Relaxed structures: amorphous SiO2/HfO2 with an oxide layer of 75% Ca and 25% Ge

Each slab has the added oxide between SiO2 below and HfO2 above. Learned potentials melted, quenched and relaxed it. DFT then relaxed only its middle, for up to 12 steps.

A slab (Ca6Ge2Hf24O106Si24), relaxed in r2SCAN:
162
Lattice="10.5 0 0 0 10.5 0 0 0 29" pbc="T T F"
O 2.121 7.28 5.339
O 0.8 4.905 5.355
O 3.674 9.359 5.645
O 4.831 1.484 5.749
O 0.813 2.128 5.701
O 10.127 7.461 5.71
O 3.021 3.514 5.816
Si 0.868 6.426 5.923
O 6.137 9.443 5.98
Si 1.425 3.586 6.104
O 0.05 10.174 6.114
Si 4.831 10.38 6.223
Si 3.241 7.932 6.311
Si 4.372 2.923 6.505
O 5.405 4.219 6.489
O 4.287 6.705 6.496
O 6.742 6.724 6.732
Si 9.913 8.779 6.664
Si 0.687 0.964 6.851
O 8.355 8.876 6.894
Si 6.857 8.357 6.976
Si 5.452 5.758 7.103
O 1.055 6.288 7.542
O 2.126 0.716 7.593
O 1.073 3.748 7.679
O 2.691 8.242 7.829
O 4.603 10.493 7.815
O 4.023 2.496 8.048
O 10.264 1.556 8.074
O 0.096 8.623 8.126
Si 3.498 0.993 8.446
Si 1.317 7.613 8.432
O 6.269 8.581 8.462
O 5.309 5.519 8.709
Si 0.381 2.865 8.834
O 9.672 3.726 9.459
O 3.479 0.847 10.036
O 1.426 7.603 10.046
O 1.3 2.407 10.091
Si 6.298 8.579 10.089
Si 5.106 5.774 10.252
O 3.529 5.887 10.542
O 10.132 5.983 10.706
O 5.929 7.087 10.715
O 7.657 9.045 10.675
O 5.033 9.397 10.776
Si 9.601 4.495 10.869
Si 4.596 0.407 11.125
O 5.9 1.383 11.068
O 5.597 4.536 11.168
O 8.099 4.581 11.314
Si 0.679 7.021 11.38
Si 1.375 2.861 11.645
O 2.665 3.782 11.848
Ca 9.258 9.759 11.819
O 8.633 1.425 11.973
O 10.486 3.65 11.99
Si 3.044 5.365 12.004
Si 7.052 1.55 12.219
Si 6.799 4.475 12.235
O 1.661 6.137 12.319
O 0.046 8.058 12.393
O 3.833 0.477 12.566
O 1.433 1.618 12.731
O 6.842 3.012 12.936
O 4.061 5.758 13.149
O 6.667 0.43 13.315
O 6.866 5.609 13.374
Ca 5.516 7.542 13.513
Si 2.792 1.208 13.587
Ca 9.484 2.262 13.994
O 8.45 9.129 13.98
O 3.377 2.655 14.167
Si 7.332 10.13 14.584
Ca 9.952 7.615 14.738
O 3.679 8.341 14.672
O 2.561 0.28 14.925
O 9.041 4.214 15.053
Ca 3.166 6.219 15.1
O 6.014 9.256 15.063
O 5.731 3.635 15.361
Hf 7.033 5.144 15.377
Ge 4.19 9.775 15.445
O 8.155 0.736 15.496
Ge 4.47 2.55 15.511
O 0.958 5.622 15.543
O 5.134 0.913 15.66
O 0.517 2.821 15.794
O 5.387 6.28 15.767
Si 10.467 4.343 15.862
O 8.375 6.585 15.867
Ca 1.628 1.091 16.981
O 3.668 2.385 17.121
O 3.69 9.994 17.199
O 3.185 7.432 17.395
O 10.4 7.521 17.428
O 10.202 10.376 17.409
O 10.213 4.803 17.477
O 7.044 4.866 17.468
O 3.248 4.992 17.458
Hf 8.396 0.812 17.593
O 6.77 2.154 17.584
O 6.755 10.114 17.618
Hf 5 6.353 17.781
O 6.793 7.331 17.813
Hf 5.166 0.983 17.91
Hf 1.539 6.321 17.861
Hf 8.603 6.397 17.877
O 8.86 2.462 18.762
O 1.558 2.575 18.776
Hf 3.322 3.626 18.935
Hf 6.866 3.608 19.001
Hf 3.241 8.906 19.005
Hf 10.385 9.05 18.976
Hf 10.406 3.602 19.144
Hf 6.803 8.807 19.133
O 5.003 2.496 19.302
O 1.553 7.737 19.311
O 4.923 7.779 19.282
O 8.686 7.848 19.303
O 5.141 5.004 19.376
O 1.648 10.253 19.41
O 8.602 4.99 19.518
O 1.548 5.057 19.482
O 4.994 10.28 19.529
O 8.551 10.328 19.47
O 3.329 3.893 21.14
O 6.826 3.894 21.142
O 10.327 3.889 21.144
O 3.328 9.141 21.156
O 6.826 9.142 21.156
O 10.327 9.138 21.155
O 3.328 1.167 21.343
O 6.831 1.167 21.346
O 10.328 1.161 21.348
O 3.327 6.419 21.341
O 6.833 6.419 21.346
O 10.33 6.417 21.342
Hf 1.58 0.052 21.64
Hf 5.078 0.054 21.64
Hf 8.577 0.052 21.642
Hf 1.578 5.304 21.626
Hf 5.079 5.307 21.626
Hf 8.581 5.305 21.629
Hf 3.329 2.643 22.725
Hf 6.829 2.642 22.727
Hf 10.329 2.638 22.728
Hf 3.329 7.886 22.735
Hf 6.83 7.888 22.737
Hf 10.33 7.885 22.735
O 1.581 3.933 23.097
O 5.075 3.935 23.097
O 8.575 3.931 23.099
O 1.579 9.18 23.111
O 5.077 9.18 23.111
O 8.574 9.179 23.113
O 1.579 1.494 23.158
O 5.079 1.496 23.156
O 8.579 1.493 23.161
O 1.578 6.739 23.157
O 5.079 6.74 23.155
O 8.584 6.738 23.16

A slab (Ca6Ge2Hf24O106Si24), relaxed in r2SCAN:
162
Lattice="10.5 0 0 0 10.5 0 0 0 29" pbc="T T F"
O 8.537 1.519 5.398
O 7.627 9.33 5.434
O 7.318 6.586 5.5
O 9.685 7.836 5.63
O 0.241 3.421 5.74
O 8.149 4.062 5.673
O 1.026 5.926 5.904
O 5.529 4.662 6.045
Si 7.677 0.293 6.128
Si 9.214 2.897 6.057
Si 8.112 7.9 6.064
Si 7.079 5.138 6.234
O 2.837 4.144 6.292
Si 1.261 4.443 6.542
Si 0.442 7.311 6.483
O 6.146 0.677 6.562
O 1.574 8.473 6.748
Si 4.309 4.074 6.97
O 4.557 2.524 7.283
O 8.451 0.153 7.546
O 9.367 2.627 7.655
O 7.882 7.853 7.685
O 7.405 5.312 7.826
Si 5.653 1.527 7.881
O 10.353 6.924 7.933
O 3.285 7.091 8.046
Si 2.449 8.462 8.132
O 0.984 4.418 8.161
Si 8.473 1.536 8.415
O 4.376 4.827 8.405
O 7.002 2.208 8.485
O 3.362 9.729 8.48
Si 7.291 6.694 8.674
O 5.745 7.101 8.822
Si 4.351 6.326 8.981
O 5.23 0.689 9.205
O 1.921 2.301 9.537
O 1.555 8.5 9.522
Si 1.173 3.789 9.593
Si 4.09 10.223 9.806
O 8.875 1.2 9.964
O 7.93 6.477 10.133
O 10.245 3.443 10.307
O 2.114 4.624 10.609
O 4.034 6.562 10.568
O 4.914 9.075 10.609
Si 0.581 8.069 10.679
O 9.451 8.591 10.748
Ca 7.35 9.854 10.797
O 3.045 0.318 10.87
O 0.095 6.507 10.936
Si 2.022 1.545 10.961
Si 9.727 2.121 11.094
O 4.631 3.729 11.064
Si 9.065 6.993 11.142
O 0.518 1.159 11.473
Si 4.665 7.716 11.51
Ca 6.61 3.209 11.649
Si 3.226 4.036 11.665
O 6.243 0.872 11.863
O 6.172 7.47 12.02
O 1.236 8.566 12.077
O 2.534 2.547 12.155
O 8.792 2.531 12.289
O 8.543 6.916 12.66
O 3.709 7.946 12.762
O 3.25 4.921 13.027
O 6.83 4.959 13.009
Si 7.006 6.534 13.128
Si 2.207 8.226 13.311
Ge 6.221 0.935 13.581
O 7.555 10.332 14.049
O 6.36 2.553 14.124
O 2.343 9.655 14.128
Ca 1.491 1.842 14.198
O 1.711 6.962 14.196
O 4.971 10.359 14.262
O 10.076 0.861 14.445
Ge 2.146 5.236 14.376
Ca 8.851 3.24 14.49
O 0.867 4.066 14.462
O 6.533 6.952 14.592
Si 8.817 0.146 15.082
Ca 5.793 4.646 15.074
Si 3.581 10.133 15.097
Ca 6.328 8.818 15.604
O 3.111 1.072 15.702
O 3.35 5.066 15.668
O 8.802 9.178 15.833
O 3.958 8.84 16.003
O 8.256 1.294 16.127
O 7.939 4.616 16.098
O 5.122 0.211 17.488
O 2.168 3.243 17.509
O 4.781 3.355 17.534
O 10.129 6.731 17.549
O 4.838 6.637 17.613
O 2.285 6.806 17.615
Hf 3.33 4.984 17.695
Hf 8.771 5.163 17.731
Hf 9.138 8.551 17.723
O 10.306 10.35 17.713
Hf 3.424 1.557 17.751
O 9.749 3.258 17.786
Hf 3.504 8.361 17.937
O 2.571 10.179 17.866
Hf 8.888 1.351 18.02
O 7.607 7.209 18.001
O 7.803 9.94 18.421
O 7.208 1.84 19.017
O 7.196 4.859 18.982
Hf 6.059 0.026 19.14
Hf 0.835 3.284 19.149
Hf 6.061 6.636 19.137
Hf 5.882 3.337 19.198
Hf 0.914 6.73 19.2
O 2.04 1.585 19.347
O 2.014 4.982 19.326
Hf 1.087 10.253 19.269
O 2.128 8.427 19.54
O 5.061 8.573 19.453
O 4.684 1.608 19.638
O 4.702 5.046 19.644
O 10.056 8.503 19.612
O 10.051 1.511 19.722
O 9.998 5.092 19.652
O 0.672 3.295 21.322
O 5.92 3.3 21.301
O 0.671 6.8 21.325
O 5.918 6.804 21.303
O 0.672 10.302 21.323
O 5.917 10.311 21.299
O 3.391 3.302 21.505
O 8.645 3.297 21.509
O 3.388 6.804 21.501
O 8.645 6.8 21.512
O 3.388 10.303 21.503
O 8.645 10.299 21.507
Hf 9.763 1.548 21.804
Hf 4.508 1.553 21.784
Hf 9.76 5.048 21.806
Hf 4.506 5.053 21.785
Hf 4.505 8.555 21.782
Hf 9.761 8.551 21.806
Hf 1.927 3.299 22.904
Hf 7.168 3.298 22.89
Hf 1.927 6.801 22.904
Hf 7.168 6.801 22.891
Hf 1.927 10.301 22.904
Hf 7.168 10.302 22.888
O 3.076 1.55 23.321
O 8.318 1.547 23.323
O 0.632 1.552 23.281
O 5.876 1.557 23.26
O 8.314 5.048 23.322
O 0.63 5.05 23.281
O 3.074 5.052 23.319
O 5.875 5.055 23.258
O 0.631 8.552 23.281
O 3.075 8.551 23.32
O 5.875 8.56 23.253
O 8.315 8.551 23.324

A slab (Ca6Ge2Hf24O106Si24), relaxed in r2SCAN:
162
Lattice="10.5 0 0 0 10.5 0 0 0 29" pbc="T T F"
O 0.289 7.352 5.38
O 8.168 8.371 5.379
O 7.539 0.433 5.539
O 5.524 9.154 5.51
O 8.546 5.795 5.588
O 2.95 8.216 5.585
O 7.878 3.098 5.914
Si 9.219 7.242 5.913
Si 7.068 9.426 5.98
O 3.415 0.221 6.241
Si 4.06 9.236 6.24
O 9.895 1.526 6.307
O 10.325 4.081 6.285
Si 1.636 7.568 6.306
Si 8.265 1.59 6.416
O 1.94 2.366 6.434
Si 8.732 4.411 6.407
Si 0.412 2.685 6.85
O 2.099 6.208 7.079
Si 2.875 1.327 7.285
O 9.375 7.399 7.53
O 1.203 8.597 7.496
O 7.112 9.356 7.612
O 4.313 8.902 7.791
O 4.19 2.051 7.93
O 7.849 1.303 7.994
O 8.316 4.594 7.951
O 9.588 9.929 8.244
Si 10.303 8.498 8.294
O 1.874 0.763 8.475
O 0.317 2.795 8.479
O 5.764 4.244 8.48
O 3.12 4.274 8.505
Si 2.657 5.803 8.554
Si 8.041 10.284 8.58
Si 4.426 3.384 8.833
O 6.92 6.759 8.84
Si 7.059 5.133 8.868
O 3.954 6.67 9.01
Si 4.102 8.247 9.211
Si 0.961 1.676 9.493
O 1.669 6.164 9.787
O 0.153 8.179 9.849
O 2.745 8.737 9.902
O 7.86 9.285 9.899
Si 6.984 7.929 10.011
O 6.553 1.097 10.125
O 5.409 8.468 10.167
O 10.3 0.947 10.437
O 4.622 2.93 10.379
O 7.396 4.735 10.409
O 1.761 2.583 10.546
Si 1.574 7.695 10.495
Ca 8.299 2.577 10.565
Si 5.435 1.678 11.115
O 7.43 7.195 11.372
O 10.194 3.815 11.786
Si 6.98 5.648 11.799
O 4.377 0.748 11.907
Si 1.127 3.029 11.998
O 2.049 7.569 11.996
Si 10.24 0.521 12.131
O 5.439 5.72 12.091
O 6.446 2.337 12.309
Ca 3.247 5.632 12.343
Ca 4.925 9.124 12.382
O 8.761 1.22 12.457
O 10.492 9.577 12.615
O 0.863 1.569 12.742
O 2.266 3.717 12.825
O 7.999 4.953 12.832
Si 9.62 4.772 13.114
O 10.348 6.139 13.223
Si 7.363 1.408 13.315
O 6.702 10.427 13.534
Ca 3.204 1.72 13.764
Ca 0.852 7.898 13.951
O 9.783 3.721 14.323
O 2.82 6.364 14.413
O 4.875 8.992 14.574
O 7.473 2.113 14.746
O 4.011 3.486 14.806
Si 5.884 10.171 15.003
O 4.987 1.026 15.199
Ge 3.106 4.923 15.373
Hf 8.865 3.203 15.985
O 1.687 9.118 16.046
Hf 5.556 2.818 16.079
Ca 3.739 7.851 16.143
O 6.952 9.838 16.152
O 1.717 4.543 16.327
O 4.502 5.526 16.279
O 7.135 4.105 16.467
O 9.591 4.555 17.16
O 9.268 1.719 17.329
Ge 1.122 10.029 17.426
O 6.543 1.615 17.513
O 1.979 1.057 17.569
Hf 7.944 0.118 17.726
O 4.46 3.077 17.675
O 9.832 9.725 17.685
O 2.644 6.668 17.814
O 6.272 6.659 17.811
O 9.695 6.764 17.894
Hf 0.932 5.299 18.049
Hf 4.388 5.185 18.244
Hf 7.883 5.331 18.211
O 4.417 8.8 18.676
O 0.624 3.548 18.952
O 2.779 4.353 19.024
O 7.76 9.04 18.998
O 1.247 9.063 18.97
O 6.034 4.461 19.09
Hf 2.515 2.322 19.162
Hf 6.141 2.498 19.316
O 8.241 3.7 19.329
Hf 6.114 7.871 19.323
Hf 9.728 8.076 19.265
Hf 9.671 2.32 19.352
Hf 2.783 7.845 19.403
O 7.859 1.14 19.71
O 4.373 1.557 19.826
O 0.906 6.611 19.814
O 7.958 6.616 19.846
O 0.883 1.246 19.912
O 4.437 6.535 19.88
O 2.66 2.492 21.478
O 6.156 2.488 21.477
O 9.659 2.486 21.477
O 2.652 7.74 21.473
O 6.159 7.737 21.475
O 9.661 7.737 21.475
O 2.658 5.213 21.668
O 6.159 5.212 21.668
O 9.659 5.209 21.664
O 2.659 10.465 21.669
O 6.158 10.462 21.667
O 9.659 10.461 21.666
Hf 0.91 1.081 21.96
Hf 4.41 1.082 21.961
Hf 7.909 1.079 21.959
Hf 0.908 6.331 21.957
Hf 4.408 6.329 21.956
Hf 7.91 6.328 21.957
Hf 2.658 3.746 23.061
Hf 6.158 3.744 23.06
Hf 9.659 3.745 23.059
Hf 2.657 8.994 23.057
Hf 6.158 8.994 23.056
Hf 9.659 8.993 23.058
O 0.909 2.454 23.432
O 4.409 2.454 23.433
O 7.908 2.453 23.429
O 0.908 7.703 23.43
O 4.404 7.704 23.424
O 7.91 7.703 23.427
O 0.906 4.896 23.486
O 4.408 4.896 23.486
O 7.91 4.895 23.487
O 0.907 10.145 23.487
O 4.409 10.144 23.486
O 7.908 10.144 23.486

A slab (Ca6Ge2Hf24O106Si24), relaxed in r2SCAN:
162
Lattice="10.5 0 0 0 10.5 0 0 0 29" pbc="T T F"
O 8.62 4.161 5.338
O 5.714 4.137 5.53
O 0.747 5.16 5.496
O 2.702 7.331 5.624
O 5.277 7.773 5.81
O 7.341 6.293 5.947
O 3.892 2.138 5.958
Si 7.195 4.681 6.008
O 3.81 9.864 6.135
Si 10.064 4.243 6.158
O 3.202 4.806 6.246
Si 2.022 5.938 6.213
Si 4.367 3.67 6.381
Si 3.845 8.242 6.378
O 0.061 2.708 6.507
O 7.486 8.92 6.596
Si 6.628 7.547 6.664
O 9.301 0.423 6.776
Si 3.911 0.792 6.916
Si 8.727 9.537 7.427
O 7.202 4.192 7.546
O 9.757 8.275 7.51
Si 9.943 1.676 7.631
O 9.688 4.899 7.609
O 1.394 6.51 7.596
O 2.667 0.768 7.927
O 5.21 1.019 7.912
O 4.679 3.568 7.97
O 3.847 7.892 7.982
O 6.277 7.185 8.231
Si 0.535 7.675 8.316
Si 8.517 4.153 8.466
O 8.979 2.593 8.583
O 1.433 8.998 8.56
O 0.371 0.977 8.763
Si 5.148 2.332 8.899
O 8.257 10.079 8.878
Si 1.675 0.043 8.964
Si 4.896 7.31 9.088
O 6.564 2.667 9.669
O 2.023 4.662 9.74
O 4.487 5.87 9.665
O 8.339 5.047 9.795
O 0.267 6.932 9.758
O 4.122 2.043 10.12
O 4.647 8.341 10.307
Si 1.028 5.725 10.525
Si 8.143 10.192 10.484
O 2.058 10.464 10.5
Si 3.355 5.178 10.573
O 6.597 9.908 10.91
O 8.262 1.192 11.088
Si 7.178 2.393 11.167
O 9.182 9.193 11.208
Si 8.809 4.902 11.33
O 2.379 6.331 11.346
O 10.438 4.898 11.384
O 4.087 4.163 11.548
Si 5.544 8.895 11.53
Si 4.28 2.524 11.672
Ca 2.346 8.738 11.703
O 8.079 3.571 11.83
O 5.865 2.219 12.106
O 6.339 7.616 12.086
O 8.46 6.101 12.34
O 4.463 9.482 12.575
Si 9.799 8.987 12.744
O 3.432 1.935 12.846
O 0.463 7.889 12.798
Si 7.473 7.122 13.111
O 10.11 10.396 13.417
O 8.435 8.365 13.583
O 1.493 4.178 13.77
Ca 1.543 1.484 13.963
Ca 0.337 5.949 14.302
O 6.742 6.355 14.296
Si 4.44 9.501 14.303
Ca 8.069 0.197 14.543
O 4.387 4.875 14.541
O 4.253 7.864 14.489
O 5.826 10.212 14.719
Ca 4.965 1.997 14.785
O 7.219 2.414 14.813
O 3.166 10.35 14.781
Ge 2.717 4.276 14.993
Ge 5.109 6.419 14.996
O 2.883 2.655 15.588
O 9.568 1.3 15.875
O 9.541 4.804 15.887
O 2.221 5.66 16.004
Hf 8.496 2.983 16.058
O 5.551 6.657 16.627
Ca 2.848 0.708 17.196
O 4.932 1.95 17.401
O 0.694 9.522 17.581
O 0.874 1.597 17.735
O 7.872 1.762 17.659
O 7.758 4.239 17.682
O 7.842 9.713 17.7
O 4.626 9.766 17.733
Hf 9.773 0.488 17.839
O 0.889 4.195 17.872
Hf 9.668 5.362 17.884
O 4.382 4.711 17.965
Hf 2.451 5.536 18.048
Hf 6.183 0.535 18.097
Hf 6.271 5.703 18.185
O 8.208 6.766 18.273
O 0.562 6.706 18.39
O 2.943 7.351 18.725
Hf 4.47 3.052 19.208
Hf 1.058 8.503 19.184
O 2.862 1.93 19.285
Hf 1.04 2.807 19.319
O 5.96 7.275 19.344
Hf 7.807 8.46 19.269
Hf 4.372 8.611 19.299
Hf 7.918 2.965 19.397
O 9.623 1.764 19.513
O 6.168 1.854 19.643
O 9.504 4.411 19.712
O 9.655 9.369 19.701
O 2.593 4.428 19.794
O 6.238 4.404 19.799
O 2.644 9.642 19.816
O 6.21 9.746 19.794
O 0.9 3.226 21.435
O 4.398 3.231 21.432
O 7.907 3.226 21.434
O 0.903 8.475 21.442
O 4.402 8.48 21.44
O 7.911 8.474 21.443
O 0.899 0.503 21.638
O 4.4 0.505 21.632
O 7.903 0.501 21.636
O 0.901 5.754 21.635
O 4.403 5.758 21.628
O 7.904 5.754 21.632
Hf 2.652 4.643 21.916
Hf 6.152 4.644 21.915
Hf 9.653 4.641 21.92
Hf 2.649 9.892 21.925
Hf 6.151 9.892 21.924
Hf 9.652 9.889 21.929
Hf 0.9 1.98 23.023
Hf 4.399 1.981 23.017
Hf 7.901 1.978 23.021
Hf 0.903 7.226 23.027
Hf 4.404 7.227 23.022
Hf 7.905 7.225 23.026
O 2.651 0.835 23.447
O 6.149 0.835 23.445
O 2.649 3.276 23.391
O 6.149 3.275 23.387
O 9.65 3.274 23.396
O 2.656 6.081 23.444
O 6.153 6.081 23.443
O 9.652 6.079 23.448
O 2.651 8.523 23.399
O 6.154 8.523 23.396
O 9.656 8.521 23.405
O 9.649 0.833 23.451

A slab (Ca6Ge2Hf24O106Si24), relaxed in r2SCAN:
162
Lattice="10.5 0 0 0 10.5 0 0 0 29" pbc="T T F"
O 6.755 5.609 5.418
O 3.919 6.022 5.409
O 9.316 6.219 5.426
O 10.026 8.776 5.425
O 8.464 3.611 5.593
O 1.366 6.71 5.591
O 8.96 0.891 5.807
Si 8.218 5.173 5.992
Si 10.4 7.28 5.993
O 2.693 2.35 6.105
Si 5.292 5.45 6.092
O 5.055 3.831 6.16
O 0.951 0.298 6.273
Si 9.948 10.167 6.275
Si 2.692 6.386 6.443
Si 8.991 2.382 6.512
O 4.995 1.237 6.8
Si 4.161 2.634 6.777
O 0.071 2.704 6.784
Si 1.38 1.749 6.871
O 3.12 7.67 7.337
O 5.299 9.043 7.411
O 2.547 5.173 7.536
O 5.401 6.365 7.459
O 8.339 5.241 7.611
O 10.437 7.407 7.624
O 9.418 9.768 7.773
Si 5.199 0.071 7.926
O 8.08 2.36 7.866
Si 4.609 7.704 7.994
O 3.86 3.095 8.299
O 1.715 1.569 8.434
O 6.625 0.3 8.634
Si 9.597 8.398 8.623
O 3.906 0.121 8.904
Si 3.162 4.442 8.864
O 8.208 7.57 8.893
Si 8.342 5.941 9.052
Si 7.684 1.429 9.197
Si 2.94 1.342 9.435
O 4.887 7.572 9.585
O 1.766 4.24 9.653
O 4.301 5.094 9.76
O 9.623 5.384 9.86
O 6.946 5.673 9.893
O 0.047 8.669 9.92
O 8.775 0.727 10.08
O 6.765 2.448 10.123
Si 5.421 6.17 10.26
Si 0.625 5.002 10.512
O 2.641 1.945 10.809
O 1.218 6.469 10.877
Si 0.526 7.889 11.318
Si 6.373 2.364 11.683
O 0.217 4.123 11.778
O 5.005 1.512 11.859
O 5.312 6.302 11.855
Ca 8.597 9.993 11.953
O 9.663 7.753 12.133
O 1.702 8.664 12.132
O 6.023 3.846 12.2
Ca 1.036 2.205 12.519
O 7.554 1.694 12.551
Ca 9.106 5.573 12.58
O 2.696 0.377 12.795
O 6.749 9.398 12.882
Si 5.707 5.216 12.999
Si 3.938 1.393 13.074
O 3.117 2.798 13.436
Si 2.492 9.335 13.407
O 7.068 5.641 13.726
O 9.854 0.951 13.766
O 4.008 8.793 13.789
O 4.476 4.989 14.028
Ge 8.434 1.929 14.102
O 8.767 3.627 14.149
Ge 5.616 9.643 14.086
O 4.75 0.776 14.333
O 1.787 4.915 14.307
Si 3.203 4.106 14.471
O 9.899 6.039 14.764
O 1.681 9.452 14.772
O 7.48 1.26 15.38
Hf 8.15 5.211 15.432
Si 0.79 5.572 15.459
O 6.044 9.419 15.763
O 3.245 3.575 15.972
Ca 10.444 10.225 15.964
O 7.202 6.746 16.146
Ca 3.595 9.798 16.21
O 1.562 6.724 16.27
O 0.337 4.431 16.557
O 1.416 1.268 16.892
O 7.861 4.03 16.951
Hf 6.887 0.33 17.068
Hf 1.855 3.261 17.357
O 4.88 0.699 17.495
O 8.898 0.637 17.626
O 4.548 8.211 17.605
O 10.06 8.296 17.666
Hf 6.31 7.255 17.791
O 5.356 5.337 17.989
O 2.088 9.288 17.996
Hf 1.365 7.428 18.124
O 7.357 9.009 18.255
O 2.173 4.986 18.517
O 6.844 1.962 18.583
Hf 6.896 4.034 18.649
Hf 1.539 0.689 18.834
O 2.904 2.349 18.81
O 7.924 6.399 18.857
O 0.261 2.59 18.967
Ca 9.996 4.899 19.009
Hf 8.935 8.134 19.25
Hf 4.711 1.521 19.313
Hf 9.004 1.652 19.325
Hf 3.941 5.452 19.433
Hf 3.997 8.837 19.445
O 2.805 7.187 19.583
O 10.392 0.008 19.842
O 8.456 3.569 19.759
O 0.105 6.955 19.765
O 3.09 0.101 19.882
O 5.202 3.552 19.854
O 5.322 7.069 19.868
O 5.553 10.273 19.948
O 4.147 1.667 21.518
O 9.397 1.672 21.516
O 4.151 5.168 21.519
O 9.4 5.173 21.517
O 4.152 8.673 21.521
O 9.404 8.665 21.519
O 1.422 1.667 21.712
O 6.671 1.668 21.715
O 1.425 5.168 21.714
O 6.675 5.169 21.713
O 1.43 8.667 21.712
O 6.678 8.666 21.714
Hf 0.308 3.418 21.999
Hf 5.557 3.419 22.002
Hf 0.31 6.918 22.003
Hf 5.561 6.917 22.003
Hf 0.31 10.416 21.999
Hf 5.558 10.416 22.003
Hf 2.893 1.666 23.101
Hf 8.142 1.668 23.1
Hf 2.893 5.165 23.102
Hf 8.145 5.168 23.102
Hf 2.896 8.666 23.104
Hf 8.147 8.667 23.102
O 1.744 3.415 23.528
O 4.184 3.417 23.471
O 6.994 3.419 23.529
O 9.435 3.42 23.468
O 1.746 6.918 23.532
O 4.188 6.915 23.472
O 6.998 6.917 23.531
O 9.438 6.917 23.474
O 1.746 10.415 23.528
O 4.188 10.418 23.476
O 6.996 10.416 23.529
O 9.437 10.42 23.467

A slab (Ca6Ge2Hf24O106Si24), relaxed in r2SCAN:
162
Lattice="10.5 0 0 0 10.5 0 0 0 29" pbc="T T F"
O 10.116 6.56 5.444
O 10.09 9.16 5.375
O 9.346 1.275 5.459
O 9.196 4.045 5.591
O 2.081 8.043 5.684
Si 0.441 7.893 5.956
O 7.469 5.895 6.125
Si 9.087 5.543 6.236
O 7.614 9.796 6.247
Si 9.2 10.285 6.151
O 4.703 9.292 6.275
O 5.853 1.203 6.441
Si 9.341 2.633 6.38
O 4.55 5.86 6.431
Si 3.198 8.731 6.756
Si 6.062 10.117 6.786
O 5.995 3.833 6.902
Si 6.083 5.442 6.898
O 0.166 2.857 7.282
Si 6.465 2.39 7.384
O 8.076 2.392 7.359
O 2.293 9.936 7.351
Si 3.392 6.002 7.633
O 0.282 7.858 7.598
O 10.027 10.475 7.556
O 1.754 5.787 7.699
O 9.614 5.577 7.812
O 3.493 7.612 7.909
O 6.267 6.156 8.341
Si 1.002 10.329 8.25
Si 0.398 6.431 8.408
O 6.15 9.936 8.403
O 3.85 4.76 8.602
O 1.461 1.271 8.832
Si 0.568 2.601 8.824
O 6.029 2.026 8.902
O 1.535 3.717 9.445
Si 6.425 0.577 9.54
O 9.719 2.641 9.688
O 1.082 9.51 9.666
Si 3.021 4.154 9.899
Si 6.663 6.439 9.872
O 8.158 7.083 9.922
O 0.222 6.389 9.984
O 7.959 0.679 10.064
O 5.671 7.522 10.578
O 3.665 2.862 10.66
O 6.547 5.063 10.709
O 5.485 0.23 10.761
Si 8.801 1.889 10.797
Si 9.459 6.946 10.874
O 2.808 5.292 10.999
O 2.244 7.768 11.245
Si 1.089 8.904 11.174
O 10.013 8.411 11.313
O 7.778 2.927 11.486
O 9.812 1.237 11.831
Ca 1.468 1.489 11.999
Si 6.814 4.112 12.006
O 9.108 6.014 12.115
Si 2.721 6.461 12.097
Si 5.404 7.658 12.18
Si 4.013 2.754 12.292
Si 5.359 0.087 12.362
O 5.41 3.478 12.521
O 1.324 9.837 12.465
O 4.269 6.603 12.647
O 4.756 9.09 12.581
O 4.153 1.157 12.691
O 6.747 7.362 13.012
Ca 8.993 10.003 13.007
O 2.67 3.166 13.055
O 6.698 0.27 13.197
O 7.311 4.92 13.293
O 1.852 6.341 13.429
Si 8.112 6.428 13.439
O 9.11 7.84 13.738
Ca 2.056 8.437 14.44
O 9.228 0.904 14.737
Ca 2.033 4.515 14.758
O 8.096 6.238 15.133
Ca 6.962 0.545 15.413
Ca 5.533 6.337 15.487
Ge 9.024 7.773 15.546
O 3.976 8.266 15.647
Ge 9.475 2.261 15.742
O 0.294 3.424 15.717
O 4.05 4.497 15.718
O 0.2 8.425 15.766
O 7.705 8.934 15.857
O 7.777 2.733 16.095
O 9.948 1.808 17.403
O 9.109 7.333 17.409
O 2.079 4.901 17.549
O 5.876 5.019 17.534
O 2.206 7.537 17.532
O 5.777 7.598 17.533
Hf 3.929 8.699 17.527
O 2.19 10.04 17.544
O 5.896 10.204 17.492
Hf 3.971 3.893 17.555
O 9.226 4.485 17.837
Hf 0.511 8.717 17.805
O 9.251 9.864 17.835
O 2.554 2.408 17.918
Hf 7.332 3.614 17.881
Hf 7.474 8.768 17.928
O 5.42 2.491 18.014
Hf 0.613 3.492 17.993
Hf 2.166 0.827 19.112
Hf 5.88 0.868 19.12
Hf 9.365 0.866 19.149
O 7.677 2.036 19.088
Hf 9.212 6.088 19.119
Hf 2.214 6.246 19.11
Hf 5.733 6.294 19.159
O 0.397 7.317 19.285
O 3.979 7.426 19.271
O 7.527 7.331 19.402
O 0.527 2.105 19.521
O 3.995 4.856 19.473
O 4.03 10.455 19.514
O 0.535 4.832 19.618
O 7.422 4.819 19.626
O 0.573 10.039 19.584
O 7.455 10.071 19.621
O 2.252 0.757 21.264
O 5.764 0.751 21.268
O 9.264 0.756 21.266
O 2.247 6.004 21.261
O 5.763 6.001 21.263
O 9.252 6.007 21.264
O 2.253 3.481 21.455
O 5.756 3.475 21.452
O 9.253 3.48 21.457
O 2.258 8.731 21.45
O 5.761 8.728 21.456
O 9.259 8.729 21.461
Hf 0.502 4.599 21.745
Hf 4.004 4.594 21.742
Hf 7.504 4.598 21.747
Hf 4.009 9.847 21.747
Hf 0.509 9.851 21.748
Hf 7.511 9.847 21.75
Hf 2.253 2.014 22.846
Hf 5.757 2.013 22.847
Hf 9.256 2.013 22.847
Hf 2.255 7.264 22.841
Hf 5.758 7.261 22.844
Hf 9.257 7.261 22.848
O 0.509 0.723 23.221
O 4.006 0.722 23.215
O 7.512 0.723 23.219
O 0.502 5.973 23.216
O 4.005 5.971 23.206
O 7.506 5.971 23.22
O 0.504 3.165 23.274
O 4.005 3.163 23.272
O 7.502 3.164 23.276
O 0.511 8.414 23.274
O 4.006 8.411 23.273
O 7.506 8.413 23.278
